Relaxed surfaces of Pr2InN (Cmcm)

Miller indices refer to the conventional cell with roughly a = 3.6 Å, b = 20.2 Å, c = 5.1 Å. A slab's termination, or an adsorbate's site, needn't be the most stable one. Unless it was free, the lattice is the bulk crystal's, which may come from another functional.

A (150) slab (8 In, 8 N and 16 Pr atoms), relaxed in r2SCAN:
32
Lattice="5.1196 0 0 0 13.59 0 0 0 24.8288" pbc="T T F"
In 1.28 5.32 7.894
Pr 1.28 0.571 8.211
Pr 3.84 3.243 8.177
N 3.84 0.773 8.507
N 1.28 11.742 8.522
Pr 1.28 9.263 8.603
Pr 3.84 11.924 8.632
In 3.84 6.753 8.844
In 1.28 3.179 10.33
Pr 3.84 0.932 11.04
N 1.28 9.192 10.997
Pr 1.28 11.824 11.061
N 3.84 11.934 11.096
Pr 1.28 6.657 11.151
Pr 3.84 9.361 11.191
In 3.84 4.428 11.379
In 1.28 0.561 13.449
Pr 1.28 9.218 13.637
N 1.28 6.644 13.732
Pr 3.84 11.921 13.678
Pr 1.28 4.056 13.788
Pr 3.84 6.754 13.768
N 3.84 9.387 13.832
In 3.84 1.809 14.499
In 1.28 11.826 15.985
Pr 1.28 6.655 16.197
Pr 3.84 9.316 16.226
N 1.28 4.215 16.322
N 3.84 6.837 16.307
Pr 3.84 4.417 16.617
Pr 1.28 1.745 16.651
In 3.84 13.258 16.935

A (001) slab (6 In, 6 N and 12 Pr atoms), relaxed in r2SCAN:
24
Lattice="3.6823 0 0 -1.8411 9.9972 0 0 0 28.3589" pbc="T T F"
In 0 9.245 7.733
N 1.841 3.983 7.838
Pr 0 5.672 7.786
Pr 0 2.19 7.884
N 0 5.922 10.198
Pr 1.841 7.714 10.306
In 1.841 0.797 10.382
Pr 1.841 4.165 10.379
Pr 0 2.216 12.95
N 1.841 3.995 12.938
Pr 0 5.777 12.883
In 0 9.161 12.881
N 0 6.002 15.421
Pr 1.841 7.781 15.409
In 1.841 0.836 15.478
Pr 1.841 4.22 15.476
Pr 0 5.832 17.98
In 0 9.2 17.977
Pr 0 2.284 18.053
N 1.841 4.076 18.161
N 0 6.014 20.521
Pr 1.841 7.807 20.475
In 1.841 0.752 20.626
Pr 1.841 4.325 20.573

A (130) slab (8 In, 8 N and 16 Pr atoms), relaxed in r2SCAN with the first 12 atoms held:
32
Lattice="5.1196 0 0 0 11.4215 0 0 0 28.3246" pbc="T T F"
N 1.28 2.602 12.397
Pr 3.84 2.805 12.51
Pr 1.28 0.167 13.155
In 1.28 8.012 13.283
In 3.84 9.489 14.099
Pr 3.84 5.912 14.226
Pr 1.28 3.274 14.872
N 3.84 3.477 14.984
N 1.28 0.822 15.62
Pr 3.84 1.025 15.733
Pr 1.28 9.808 16.378
In 1.28 6.232 16.506
Pr 3.84 9.188 7.842
Pr 1.28 6.768 8.503
N 3.84 7.033 8.684
N 1.28 4.424 9.304
Pr 3.84 4.64 9.345
In 1.28 9.836 9.87
Pr 1.28 2.071 9.979
In 3.84 11.347 10.643
Pr 3.84 7.737 11.094
Pr 1.28 5.11 11.723
N 3.84 5.242 11.741
In 3.84 7.737 17.29
Pr 3.84 4.03 17.53
N 3.84 1.425 18.079
Pr 1.28 1.453 18.182
N 1.28 10.478 18.787
Pr 3.84 10.671 19.046
In 1.28 4.725 19.495
Pr 1.28 8.09 19.514
In 3.84 6.259 20.215

A (041) slab (6 In, 6 N and 12 Pr atoms), relaxed in r2SCAN:
24
Lattice="3.6823 0 0 -1.8411 14.3102 0 0 0 25.6122" pbc="T T F"
Pr 0 3.072 7.791
Pr 1.841 6.351 8.184
N 1.841 1.999 8.901
In 0 9.146 8.947
N 0 5.054 9.257
In 0 12.102 9.528
Pr 0 0.578 10.123
Pr 1.841 3.833 10.69
Pr 0 6.772 11.337
Pr 1.841 10.034 11.772
N 1.841 5.568 12.63
In 0 12.859 12.579
In 1.841 1.452 13.033
N 0 8.742 12.982
Pr 0 4.276 13.84
Pr 1.841 7.539 14.275
Pr 0 10.477 14.923
Pr 1.841 13.732 15.489
In 1.841 2.208 16.084
N 1.841 9.257 16.355
In 1.841 5.164 16.665
N 0 12.311 16.712
Pr 0 7.959 17.428
Pr 1.841 11.239 17.821
